Relaxed structures from a DFT study of the reaction C (adatom) + Si (top layer) → C (top layer) + Si (adatom) (an adatom's exchange into the top layer) on clean Si0.5Ge0.5(001)-2×1, strained to the lattice of Si (−2.0%)

They can include metastable forms and reference structures, such as a clean host or a free molecule. Learned potentials proposed many of the starting structures, and made any amorphous part.

A slab (CGe55H32Si57), relaxed in r2SCAN+rVV10 with the first 64 atoms held:
145
Lattice="15.3748 0 0 0 15.3748 0 0 0 22.5" pbc="T T F"
H 1.922 0.803 6.033
H 5.766 0.766 6
H 9.609 0.803 6.033
H 13.453 0.766 6
H 1.922 3.04 6.033
H 9.609 3.04 6.033
H 5.766 3.078 6
H 13.453 3.078 6
H 1.922 4.647 6.033
H 5.766 4.647 6.033
H 9.609 4.61 6
H 13.453 4.61 6
H 1.922 6.884 6.033
H 5.766 6.884 6.033
H 9.609 6.921 6
H 13.453 6.921 6
H 1.922 8.453 6
H 5.766 8.453 6
H 9.609 8.453 6
H 13.453 8.491 6.033
H 13.453 10.728 6.033
H 1.922 10.765 6
H 5.766 10.765 6
H 9.609 10.765 6
H 1.922 12.335 6.033
H 5.766 12.335 6.033
H 9.609 12.297 6
H 13.453 12.335 6.033
H 1.922 14.571 6.033
H 5.766 14.571 6.033
H 9.609 14.609 6
H 13.453 14.571 6.033
Si 1.922 1.922 7.018
Ge 5.766 1.922 7.018
Si 9.609 1.922 7.018
Ge 13.453 1.922 7.018
Si 1.922 5.766 7.018
Si 5.766 5.766 7.018
Ge 9.609 5.766 7.018
Ge 13.453 5.766 7.018
Ge 1.922 9.609 7.018
Ge 5.766 9.609 7.018
Ge 9.609 9.609 7.018
Si 13.453 9.609 7.018
Si 1.922 13.453 7.018
Si 5.766 13.453 7.018
Ge 9.609 13.453 7.018
Si 13.453 13.453 7.018
Si 0 1.922 8.424
Ge 3.844 1.922 8.424
Si 7.687 1.922 8.424
Ge 11.531 1.922 8.424
Ge 0 5.766 8.424
Si 3.844 5.766 8.424
Ge 7.687 5.766 8.424
Ge 11.531 5.766 8.424
Ge 0 9.609 8.424
Si 3.844 9.609 8.424
Si 7.687 9.609 8.424
Si 11.531 9.609 8.424
Ge 0 13.453 8.424
Ge 3.844 13.453 8.424
Si 7.687 13.453 8.424
Si 11.531 13.453 8.424
Si 7.666 -0.001 9.773
Si 15.308 0.028 9.812
Si 11.6 3.839 9.841
Ge 15.339 3.813 9.848
Si 3.92 3.862 9.803
Ge 3.853 7.696 9.838
Si 15.353 7.684 9.823
Ge 3.842 11.497 9.821
Si 7.689 11.529 9.76
Si 11.566 11.529 9.755
Si 15.35 11.534 9.814
Ge 11.562 15.349 9.84
Ge 3.798 0.001 9.859
Ge 7.701 3.813 9.853
Ge 7.674 7.72 9.868
Ge 11.518 7.724 9.862
Si 9.63 11.535 11.033
Si 9.572 0.002 11.102
Ge 1.993 3.816 11.143
Si 1.88 7.722 11.142
Si 1.882 11.515 11.123
Si 1.828 0.034 11.156
Ge 9.682 3.784 11.222
Si 9.589 7.785 11.242
Ge 5.765 0.015 11.264
Si 13.448 3.809 11.313
Ge 13.474 7.697 11.309
Ge 5.802 11.485 11.25
Ge 13.449 11.543 11.273
Si 13.461 15.373 11.301
Ge 5.787 3.825 11.356
Ge 5.764 7.73 11.393
Si 9.546 13.434 12.354
Si 1.949 1.903 12.531
Ge 1.933 5.792 12.531
Si 1.914 9.633 12.472
Si 9.61 9.742 12.52
Ge 1.813 13.45 12.498
Si 9.668 1.812 12.56
Ge 9.646 5.808 12.563
Si 13.438 1.907 12.7
Si 13.499 9.62 12.72
Ge 5.588 13.427 12.706
Si 13.38 13.476 12.72
Ge 13.5 5.729 12.781
Ge 5.778 1.858 12.855
Ge 5.781 5.768 12.85
Ge 5.815 9.681 12.905
Si 7.676 13.398 13.74
Ge 0.048 1.862 14.033
Si 0.099 9.533 13.992
Si 3.679 9.73 14.048
Ge 11.503 9.743 14.018
Ge 11.299 13.415 13.987
Ge 11.497 1.793 14.107
Si 3.715 1.989 14.096
Si 0.112 5.9 14.115
Si 3.635 13.278 14.086
Si 15.324 13.561 14.074
Ge 7.882 1.573 14.168
Ge 3.766 5.647 14.224
Ge 11.511 5.61 14.209
Ge 7.816 5.944 14.2
Si 7.918 9.899 14.154
Si 0.967 3.877 14.85
Si 2.808 7.713 14.818
Si 10.583 7.701 14.822
Si 0.89 11.566 14.781
Ge 2.808 15.328 14.896
Ge 8.803 3.776 14.982
Si 8.93 11.795 15.371
Si 9.022 14.973 15.381
Si 0.579 7.759 15.513
Si 8.402 7.914 15.546
C 8.136 13.411 15.509
Si 11.08 3.699 15.627
Ge 3.161 11.494 15.684
Ge 0.422 15.367 15.687
Ge 3.228 3.748 15.753
Ge 11.308 11.555 15.783
Ge 11.375 15.278 15.784

A slab (CGe55H32Si57), relaxed in r2SCAN+rVV10 with the first 64 atoms held:
145
Lattice="15.3748 0 0 0 15.3748 0 0 0 22.5" pbc="T T F"
H 1.922 0.803 6.033
H 5.766 0.766 6
H 9.609 0.803 6.033
H 13.453 0.766 6
H 1.922 3.04 6.033
H 9.609 3.04 6.033
H 5.766 3.078 6
H 13.453 3.078 6
H 1.922 4.647 6.033
H 5.766 4.647 6.033
H 9.609 4.61 6
H 13.453 4.61 6
H 1.922 6.884 6.033
H 5.766 6.884 6.033
H 9.609 6.921 6
H 13.453 6.921 6
H 1.922 8.453 6
H 5.766 8.453 6
H 9.609 8.453 6
H 13.453 8.491 6.033
H 13.453 10.728 6.033
H 1.922 10.765 6
H 5.766 10.765 6
H 9.609 10.765 6
H 1.922 12.335 6.033
H 5.766 12.335 6.033
H 9.609 12.297 6
H 13.453 12.335 6.033
H 1.922 14.571 6.033
H 5.766 14.571 6.033
H 9.609 14.609 6
H 13.453 14.571 6.033
Si 1.922 1.922 7.018
Ge 5.766 1.922 7.018
Si 9.609 1.922 7.018
Ge 13.453 1.922 7.018
Si 1.922 5.766 7.018
Si 5.766 5.766 7.018
Ge 9.609 5.766 7.018
Ge 13.453 5.766 7.018
Ge 1.922 9.609 7.018
Ge 5.766 9.609 7.018
Ge 9.609 9.609 7.018
Si 13.453 9.609 7.018
Si 1.922 13.453 7.018
Si 5.766 13.453 7.018
Ge 9.609 13.453 7.018
Si 13.453 13.453 7.018
Si 0 1.922 8.424
Ge 3.844 1.922 8.424
Si 7.687 1.922 8.424
Ge 11.531 1.922 8.424
Ge 0 5.766 8.424
Si 3.844 5.766 8.424
Ge 7.687 5.766 8.424
Ge 11.531 5.766 8.424
Ge 0 9.609 8.424
Si 3.844 9.609 8.424
Si 7.687 9.609 8.424
Si 11.531 9.609 8.424
Ge 0 13.453 8.424
Ge 3.844 13.453 8.424
Si 7.687 13.453 8.424
Si 11.531 13.453 8.424
Si 7.665 0.001 9.79
Si 15.326 0.025 9.831
Ge 7.677 3.816 9.831
Si 11.616 3.846 9.832
Si 3.874 3.879 9.81
Ge 3.838 7.677 9.805
Ge 7.656 7.713 9.842
Ge 11.508 7.709 9.828
Si 15.355 7.688 9.823
Si 0.005 11.529 9.816
Ge 3.892 11.507 9.826
Si 7.705 11.532 9.761
Si 11.545 11.541 9.754
Ge 15.334 3.822 9.856
Ge 11.564 15.336 9.876
Ge 3.81 15.37 9.886
Si 1.895 7.725 11.132
Si 1.934 11.525 11.112
Si 9.623 11.541 11.072
Si 9.56 15.352 11.149
Ge 1.959 3.838 11.205
Ge 9.675 3.804 11.156
Si 9.582 7.735 11.186
Ge 13.443 11.572 11.22
Si 1.836 15.373 11.203
Ge 5.752 3.832 11.311
Si 13.453 3.817 11.33
Ge 5.731 7.702 11.333
Ge 13.447 7.683 11.269
Ge 5.854 11.544 11.278
Si 13.486 15.345 11.338
Ge 5.779 15.371 11.31
Si 1.975 9.631 12.438
Si 9.595 1.869 12.51
Ge 9.618 5.787 12.539
Si 9.607 9.671 12.465
Si 9.587 13.418 12.456
Si 1.905 1.895 12.559
Ge 1.856 5.857 12.613
Si 13.378 9.636 12.609
Ge 1.855 13.406 12.558
Si 13.44 1.901 12.707
Ge 5.702 1.916 12.818
Ge 5.774 5.759 12.794
Ge 13.461 5.761 12.793
Ge 5.797 9.641 12.788
Ge 5.776 13.446 12.804
Si 13.53 13.424 12.759
Si 0.032 9.608 13.694
Si 7.843 9.562 14.045
Ge 11.456 9.71 14.028
Si 3.758 9.799 14.033
Ge 11.468 13.281 13.984
Ge 0.026 1.823 14.087
Ge 7.783 1.786 14.099
Si 3.673 1.998 14.107
Ge 11.456 2.036 14.054
Si 3.741 13.281 14.082
Si 7.826 13.547 14.054
Ge 3.79 5.631 14.201
Ge 11.465 5.636 14.198
Ge 7.777 5.934 14.18
Si 0.014 5.977 14.228
Si 0.072 13.273 14.17
Si 10.529 7.695 14.821
Si 3.084 7.757 14.841
Si 8.721 11.559 14.817
Si 0.906 3.899 14.898
Ge 2.843 15.3 14.902
Ge 10.546 15.328 14.858
Ge 8.711 3.849 14.983
Si 0.818 7.979 15.343
Si 0.972 11.265 15.279
C 0.2 9.666 15.542
Si 8.326 7.821 15.592
Si 8.262 15.304 15.596
Ge 3.187 3.77 15.745
Si 11.018 3.785 15.682
Ge 3.4 11.514 15.73
Ge 11.002 11.52 15.71
Ge 0.469 15.242 15.696

A slab (CGe55H32Si57), relaxed in r2SCAN+rVV10 with the first 64 atoms held:
145
Lattice="15.3748 0 0 0 15.3748 0 0 0 22.5" pbc="T T F"
H 1.922 0.803 6.033
H 5.766 0.766 6
H 9.609 0.803 6.033
H 13.453 0.766 6
H 1.922 3.04 6.033
H 9.609 3.04 6.033
H 5.766 3.078 6
H 13.453 3.078 6
H 1.922 4.647 6.033
H 5.766 4.647 6.033
H 9.609 4.61 6
H 13.453 4.61 6
H 1.922 6.884 6.033
H 5.766 6.884 6.033
H 9.609 6.921 6
H 13.453 6.921 6
H 1.922 8.453 6
H 5.766 8.453 6
H 9.609 8.453 6
H 13.453 8.491 6.033
H 13.453 10.728 6.033
H 1.922 10.765 6
H 5.766 10.765 6
H 9.609 10.765 6
H 1.922 12.335 6.033
H 5.766 12.335 6.033
H 9.609 12.297 6
H 13.453 12.335 6.033
H 1.922 14.571 6.033
H 5.766 14.571 6.033
H 9.609 14.609 6
H 13.453 14.571 6.033
Si 1.922 1.922 7.018
Ge 5.766 1.922 7.018
Si 9.609 1.922 7.018
Ge 13.453 1.922 7.018
Si 1.922 5.766 7.018
Si 5.766 5.766 7.018
Ge 9.609 5.766 7.018
Ge 13.453 5.766 7.018
Ge 1.922 9.609 7.018
Ge 5.766 9.609 7.018
Ge 9.609 9.609 7.018
Si 13.453 9.609 7.018
Si 1.922 13.453 7.018
Si 5.766 13.453 7.018
Ge 9.609 13.453 7.018
Si 13.453 13.453 7.018
Si 0 1.922 8.424
Ge 3.844 1.922 8.424
Si 7.687 1.922 8.424
Ge 11.531 1.922 8.424
Ge 0 5.766 8.424
Si 3.844 5.766 8.424
Ge 7.687 5.766 8.424
Ge 11.531 5.766 8.424
Ge 0 9.609 8.424
Si 3.844 9.609 8.424
Si 7.687 9.609 8.424
Si 11.531 9.609 8.424
Ge 0 13.453 8.424
Ge 3.844 13.453 8.424
Si 7.687 13.453 8.424
Si 11.531 13.453 8.424
Si 7.678 0.001 9.784
Si 15.351 0.025 9.819
Ge 7.635 3.812 9.824
Si 11.579 3.844 9.838
Si 3.835 3.878 9.806
Si 0.019 7.691 9.818
Ge 3.88 7.682 9.804
Ge 7.707 7.712 9.846
Ge 11.557 7.705 9.827
Ge 3.858 11.511 9.828
Si 7.677 11.535 9.773
Si 11.513 11.54 9.757
Si 15.349 11.528 9.819
Ge 15.311 3.824 9.863
Ge 11.587 15.339 9.871
Ge 3.844 15.366 9.889
Si 1.94 7.75 11.122
Si 1.892 11.54 11.121
Si 9.597 11.542 11.09
Si 9.58 15.359 11.13
Ge 9.618 3.793 11.153
Ge 1.929 3.86 11.225
Si 9.645 7.719 11.192
Ge 13.402 11.564 11.225
Si 1.863 15.371 11.186
Ge 5.702 3.812 11.298
Si 13.416 3.822 11.333
Ge 5.785 7.709 11.331
Ge 13.501 7.675 11.271
Ge 5.808 11.551 11.286
Ge 5.817 15.349 11.327
Si 13.525 15.353 11.322
Si 1.983 9.649 12.445
Si 1.918 1.884 12.545
Si 9.588 1.859 12.509
Ge 9.627 5.765 12.55
Si 9.604 9.655 12.472
Si 9.576 13.447 12.454
Ge 1.838 5.902 12.603
Si 13.386 9.628 12.616
Ge 1.922 13.425 12.567
Si 13.442 1.899 12.7
Si 13.51 13.432 12.738
Ge 5.705 1.904 12.816
Ge 5.836 5.746 12.758
Ge 13.5 5.753 12.807
Ge 5.803 9.641 12.796
Ge 5.741 13.436 12.847
Si 0.041 9.573 13.698
Ge 11.451 1.837 14.03
Ge 11.462 9.498 14.035
Si 3.769 9.842 14.047
Ge 11.458 13.621 13.982
Si 3.678 1.73 14.106
Ge 0.045 1.98 14.061
Ge 7.776 1.976 14.12
Ge 3.852 5.766 14.146
Si 7.85 9.738 14.055
Si 0.045 13.123 14.141
Si 7.821 13.292 14.054
Ge 7.789 5.635 14.219
Si 0.067 5.834 14.237
Ge 11.492 5.895 14.185
Si 3.699 13.415 14.157
Si 8.712 7.716 14.828
Si 3.014 7.818 14.819
Si 8.701 15.298 14.821
Ge 2.729 3.765 14.914
Si 10.568 3.856 14.866
Ge 10.545 11.567 14.859
Ge 0.952 15.209 14.949
Si 0.742 7.922 15.313
Si 1.034 11.204 15.325
C 0.201 9.642 15.549
Si 0.466 3.879 15.582
Si 10.916 7.751 15.615
Si 8.254 11.521 15.587
Ge 10.98 0.007 15.695
Ge 3.444 11.564 15.732
Ge 3.323 15.289 15.7
Ge 8.315 3.767 15.809

A slab (CGe55H32Si57), relaxed in r2SCAN+rVV10 with the first 64 atoms held:
145
Lattice="15.3748 0 0 0 15.3748 0 0 0 22.5" pbc="T T F"
H 1.922 0.803 6.033
H 5.766 0.766 6
H 9.609 0.803 6.033
H 13.453 0.766 6
H 1.922 3.04 6.033
H 9.609 3.04 6.033
H 5.766 3.078 6
H 13.453 3.078 6
H 1.922 4.647 6.033
H 5.766 4.647 6.033
H 9.609 4.61 6
H 13.453 4.61 6
H 1.922 6.884 6.033
H 5.766 6.884 6.033
H 9.609 6.921 6
H 13.453 6.921 6
H 1.922 8.453 6
H 5.766 8.453 6
H 9.609 8.453 6
H 13.453 8.491 6.033
H 13.453 10.728 6.033
H 1.922 10.765 6
H 5.766 10.765 6
H 9.609 10.765 6
H 1.922 12.335 6.033
H 5.766 12.335 6.033
H 9.609 12.297 6
H 13.453 12.335 6.033
H 1.922 14.571 6.033
H 5.766 14.571 6.033
H 9.609 14.609 6
H 13.453 14.571 6.033
Si 1.922 1.922 7.018
Ge 5.766 1.922 7.018
Si 9.609 1.922 7.018
Ge 13.453 1.922 7.018
Si 1.922 5.766 7.018
Si 5.766 5.766 7.018
Ge 9.609 5.766 7.018
Ge 13.453 5.766 7.018
Ge 1.922 9.609 7.018
Ge 5.766 9.609 7.018
Ge 9.609 9.609 7.018
Si 13.453 9.609 7.018
Si 1.922 13.453 7.018
Si 5.766 13.453 7.018
Ge 9.609 13.453 7.018
Si 13.453 13.453 7.018
Si 0 1.922 8.424
Ge 3.844 1.922 8.424
Si 7.687 1.922 8.424
Ge 11.531 1.922 8.424
Ge 0 5.766 8.424
Si 3.844 5.766 8.424
Ge 7.687 5.766 8.424
Ge 11.531 5.766 8.424
Ge 0 9.609 8.424
Si 3.844 9.609 8.424
Si 7.687 9.609 8.424
Si 11.531 9.609 8.424
Ge 0 13.453 8.424
Ge 3.844 13.453 8.424
Si 7.687 13.453 8.424
Si 11.531 13.453 8.424
Si 15.337 0.027 9.812
Ge 15.301 3.809 9.831
Si 3.868 3.872 9.798
Si 11.551 3.851 9.841
Si 0.013 7.688 9.815
Ge 3.858 7.681 9.797
Ge 7.71 7.717 9.848
Ge 11.586 7.707 9.835
Ge 3.822 11.51 9.825
Si 7.674 11.528 9.778
Si 11.537 11.54 9.765
Si 15.34 11.537 9.813
Si 7.699 15.372 9.794
Ge 7.641 3.826 9.855
Ge 11.558 15.334 9.883
Ge 3.88 15.37 9.876
Si 1.886 0.032 11.12
Ge 1.931 3.811 11.139
Si 1.918 7.722 11.127
Si 1.861 11.52 11.136
Si 9.611 11.562 11.076
Ge 9.618 3.839 11.223
Si 9.666 7.748 11.176
Si 9.569 15.333 11.196
Si 13.407 3.791 11.283
Ge 5.762 7.669 11.302
Ge 13.527 7.71 11.308
Ge 5.768 11.544 11.263
Ge 13.432 11.564 11.257
Ge 5.846 15.35 11.335
Si 13.5 15.36 11.314
Ge 5.708 3.849 11.354
Si 9.672 9.68 12.443
Si 1.928 1.886 12.507
Si 9.589 1.868 12.545
Ge 1.914 5.796 12.509
Si 1.895 9.62 12.47
Si 9.592 13.401 12.529
Ge 1.896 13.476 12.488
Ge 9.532 5.868 12.623
Si 13.428 1.904 12.692
Ge 13.55 5.708 12.72
Ge 5.666 9.615 12.727
Si 13.506 9.647 12.702
Si 13.444 13.47 12.74
Ge 5.723 1.901 12.828
Ge 5.798 13.406 12.844
Ge 5.776 5.792 12.859
Si 7.777 9.581 13.765
Ge 0.047 2.025 14.018
Si 3.657 9.511 14.044
Si 0.091 9.707 13.998
Ge 11.544 9.841 14.046
Si 0.032 13.27 14.04
Si 3.676 1.774 14.075
Ge 11.459 1.801 14.071
Si 0.117 5.619 14.118
Ge 11.573 5.739 14.132
Ge 11.425 13.425 14.058
Si 3.726 13.609 14.084
Ge 7.789 1.923 14.153
Ge 3.733 5.945 14.173
Si 7.83 13.155 14.159
Ge 7.751 5.823 14.336
Si 0.939 7.685 14.787
Si 10.757 7.793 14.844
Ge 2.799 11.57 14.846
Ge 2.811 3.835 14.911
Si 10.479 3.795 14.863
Si 8.742 15.208 14.877
Ge 0.906 15.301 14.9
Si 8.515 7.957 15.405
Si 8.818 11.258 15.371
Si 0.499 11.484 15.527
Si 0.512 3.817 15.603
Si 3.132 7.796 15.599
C 8.008 9.689 15.597
Ge 3.284 0 15.72
Ge 11.014 15.302 15.679
Ge 8.266 3.808 15.821
Ge 11.236 11.611 15.768

A slab (CGe55H32Si57), relaxed in r2SCAN+rVV10 with the first 64 atoms held:
145
Lattice="15.3748 0 0 0 15.3748 0 0 0 22.5" pbc="T T F"
H 1.922 0.803 6.033
H 5.766 0.766 6
H 9.609 0.803 6.033
H 13.453 0.766 6
H 1.922 3.04 6.033
H 9.609 3.04 6.033
H 5.766 3.078 6
H 13.453 3.078 6
H 1.922 4.647 6.033
H 5.766 4.647 6.033
H 9.609 4.61 6
H 13.453 4.61 6
H 1.922 6.884 6.033
H 5.766 6.884 6.033
H 9.609 6.921 6
H 13.453 6.921 6
H 1.922 8.453 6
H 5.766 8.453 6
H 9.609 8.453 6
H 13.453 8.491 6.033
H 13.453 10.728 6.033
H 1.922 10.765 6
H 5.766 10.765 6
H 9.609 10.765 6
H 1.922 12.335 6.033
H 5.766 12.335 6.033
H 9.609 12.297 6
H 13.453 12.335 6.033
H 1.922 14.571 6.033
H 5.766 14.571 6.033
H 9.609 14.609 6
H 13.453 14.571 6.033
Si 1.922 1.922 7.018
Ge 5.766 1.922 7.018
Si 9.609 1.922 7.018
Ge 13.453 1.922 7.018
Si 1.922 5.766 7.018
Si 5.766 5.766 7.018
Ge 9.609 5.766 7.018
Ge 13.453 5.766 7.018
Ge 1.922 9.609 7.018
Ge 5.766 9.609 7.018
Ge 9.609 9.609 7.018
Si 13.453 9.609 7.018
Si 1.922 13.453 7.018
Si 5.766 13.453 7.018
Ge 9.609 13.453 7.018
Si 13.453 13.453 7.018
Si 0 1.922 8.424
Ge 3.844 1.922 8.424
Si 7.687 1.922 8.424
Ge 11.531 1.922 8.424
Ge 0 5.766 8.424
Si 3.844 5.766 8.424
Ge 7.687 5.766 8.424
Ge 11.531 5.766 8.424
Ge 0 9.609 8.424
Si 3.844 9.609 8.424
Si 7.687 9.609 8.424
Si 11.531 9.609 8.424
Ge 0 13.453 8.424
Ge 3.844 13.453 8.424
Si 7.687 13.453 8.424
Si 11.531 13.453 8.424
Si 7.691 0.008 9.811
Si 15.309 0.033 9.824
Ge 7.65 3.808 9.822
Ge 15.349 3.806 9.826
Si 3.886 3.864 9.782
Si 11.583 3.854 9.829
Ge 3.825 7.685 9.816
Ge 7.635 7.726 9.824
Ge 11.53 7.713 9.846
Si 15.367 7.694 9.804
Ge 3.878 11.504 9.829
Si 7.725 11.521 9.787
Si 11.564 11.527 9.784
Si 15.356 11.528 9.828
Ge 11.54 15.347 9.875
Ge 3.845 15.373 9.879
Si 1.851 0.023 11.144
Ge 1.979 3.807 11.148
Si 1.874 7.711 11.145
Si 9.557 7.764 11.147
Si 1.908 11.51 11.116
Si 9.655 11.517 11.125
Si 9.575 0.025 11.215
Ge 9.628 3.811 11.156
Si 13.451 0.022 11.325
Ge 5.728 3.805 11.309
Si 13.458 3.799 11.258
Ge 5.731 7.686 11.335
Ge 13.502 7.743 11.276
Ge 5.839 11.535 11.277
Ge 13.454 11.533 11.307
Ge 5.804 15.372 11.33
Si 1.922 1.886 12.524
Ge 1.92 5.782 12.539
Ge 9.467 5.833 12.479
Si 1.915 9.626 12.462
Si 9.706 9.616 12.531
Ge 1.913 13.443 12.495
Si 9.618 13.428 12.475
Si 9.584 1.933 12.602
Si 13.407 1.957 12.716
Ge 13.624 5.736 12.65
Si 13.492 13.487 12.724
Ge 5.759 1.906 12.849
Ge 5.747 5.737 12.787
Ge 5.732 9.628 12.781
Si 13.482 9.604 12.784
Ge 5.806 13.427 12.816
Ge 11.494 5.804 13.728
Ge 0.036 1.871 14.031
Si 0.121 9.542 13.997
Si 7.803 9.595 13.986
Si 3.679 9.703 14.032
Ge 11.475 13.351 14.021
Si 3.697 1.987 14.07
Si 0.11 5.911 14.142
Si 3.753 13.273 14.078
Si 7.864 13.494 14.07
Si 0.052 13.574 14.073
Ge 7.813 1.913 14.198
Ge 11.46 2.241 14.163
Ge 3.768 5.619 14.213
Ge 11.5 9.504 14.184
Ge 7.686 5.523 14.258
Si 2.817 7.687 14.807
Si 8.802 11.508 14.838
Si 0.954 11.568 14.778
Ge 10.538 0.073 14.893
Si 0.964 3.883 14.85
Si 8.536 7.603 14.907
Ge 2.86 15.308 14.883
Si 10.455 4.164 15.476
Si 0.594 7.774 15.527
C 11.199 5.761 15.638
Si 10.743 7.516 15.572
Si 8.265 15.307 15.552
Ge 0.476 0.004 15.687
Ge 3.223 3.729 15.75
Ge 3.226 11.485 15.661
Ge 11.06 11.491 15.712
Ge 8.056 3.717 15.92

A slab (CGe55H32Si57), relaxed in r2SCAN+rVV10 with the first 64 atoms held:
145
Lattice="15.3748 0 0 0 15.3748 0 0 0 22.5" pbc="T T F"
H 1.922 0.803 6.033
H 5.766 0.766 6
H 9.609 0.803 6.033
H 13.453 0.766 6
H 1.922 3.04 6.033
H 9.609 3.04 6.033
H 5.766 3.078 6
H 13.453 3.078 6
H 1.922 4.647 6.033
H 5.766 4.647 6.033
H 9.609 4.61 6
H 13.453 4.61 6
H 1.922 6.884 6.033
H 5.766 6.884 6.033
H 9.609 6.921 6
H 13.453 6.921 6
H 1.922 8.453 6
H 5.766 8.453 6
H 9.609 8.453 6
H 13.453 8.491 6.033
H 13.453 10.728 6.033
H 1.922 10.765 6
H 5.766 10.765 6
H 9.609 10.765 6
H 1.922 12.335 6.033
H 5.766 12.335 6.033
H 9.609 12.297 6
H 13.453 12.335 6.033
H 1.922 14.571 6.033
H 5.766 14.571 6.033
H 9.609 14.609 6
H 13.453 14.571 6.033
Si 1.922 1.922 7.018
Ge 5.766 1.922 7.018
Si 9.609 1.922 7.018
Ge 13.453 1.922 7.018
Si 1.922 5.766 7.018
Si 5.766 5.766 7.018
Ge 9.609 5.766 7.018
Ge 13.453 5.766 7.018
Ge 1.922 9.609 7.018
Ge 5.766 9.609 7.018
Ge 9.609 9.609 7.018
Si 13.453 9.609 7.018
Si 1.922 13.453 7.018
Si 5.766 13.453 7.018
Ge 9.609 13.453 7.018
Si 13.453 13.453 7.018
Si 0 1.922 8.424
Ge 3.844 1.922 8.424
Si 7.687 1.922 8.424
Ge 11.531 1.922 8.424
Ge 0 5.766 8.424
Si 3.844 5.766 8.424
Ge 7.687 5.766 8.424
Ge 11.531 5.766 8.424
Ge 0 9.609 8.424
Si 3.844 9.609 8.424
Si 7.687 9.609 8.424
Si 11.531 9.609 8.424
Ge 0 13.453 8.424
Ge 3.844 13.453 8.424
Si 7.687 13.453 8.424
Si 11.531 13.453 8.424
Si 7.63 15.371 9.743
Si -0.001 0.018 9.774
Ge 7.678 3.82 9.836
Si 11.602 3.838 9.823
Ge 15.347 3.817 9.848
Si 3.903 3.868 9.787
Ge 3.826 7.688 9.823
Si 15.324 7.681 9.837
Ge 3.876 11.501 9.834
Si 7.722 11.539 9.795
Si 11.549 11.54 9.794
Si 15.348 11.54 9.832
Ge 11.557 15.342 9.849
Ge 3.84 -0.001 9.867
Ge 7.667 7.712 9.866
Ge 11.514 7.717 9.864
Si 1.857 7.719 11.14
Si 1.9 11.513 11.119
Si 9.516 15.37 11.06
Si 1.869 0.031 11.151
Ge 1.993 3.821 11.153
Ge 9.677 3.831 11.167
Si 9.589 7.725 11.243
Si 9.642 11.597 11.152
Si 13.539 15.344 11.211
Si 13.44 3.829 11.298
Ge 5.753 3.853 11.32
Ge 5.838 11.507 11.289
Ge 13.438 11.561 11.312
Ge 5.791 15.371 11.304
Ge 5.729 7.688 11.355
Ge 13.441 7.69 11.351
Si 9.595 1.841 12.432
Si 1.984 1.897 12.528
Ge 1.895 5.798 12.543
Si 1.897 9.63 12.467
Si 9.6 9.69 12.511
Ge 1.9 13.448 12.494
Si 9.586 13.544 12.494
Si 13.622 1.865 12.572
Ge 9.571 5.766 12.612
Si 13.482 13.539 12.729
Ge 5.804 1.913 12.805
Ge 13.425 5.699 12.829
Ge 5.771 5.766 12.845
Ge 5.76 9.618 12.838
Si 13.467 9.635 12.761
Ge 5.766 13.427 12.779
Ge 11.582 1.438 13.687
Ge 0.112 1.859 14.049
Si 0.091 9.548 14.002
Si 3.665 9.686 14.033
Si 7.792 13.558 14.046
Ge 11.423 14.014 13.984
Ge 7.891 1.887 14.119
Si 3.76 1.985 14.073
Si 0.067 5.906 14.129
Si 7.822 9.532 14.095
Ge 11.455 9.79 14.074
Si 3.742 13.261 14.071
Si 0.046 13.588 14.079
Ge 3.754 5.628 14.217
Ge 11.408 5.537 14.283
Ge 7.771 5.735 14.252
Si 2.785 7.68 14.82
Si 10.48 7.701 14.849
Si 0.939 11.569 14.775
Si 8.691 11.567 14.819
Si 0.979 3.903 14.85
Ge 2.895 15.309 14.877
Si 10.25 3.545 15.408
C 11.071 1.96 15.501
Si 0.555 7.766 15.521
Si 8.289 7.737 15.557
Ge 10.99 11.808 15.593
Ge 0.517 -0.001 15.707
Ge 10.181 0.312 15.707
Ge 3.239 3.729 15.746
Ge 3.212 11.476 15.656
Si 7.79 15.332 15.671
Ge 7.92 3.799 15.836
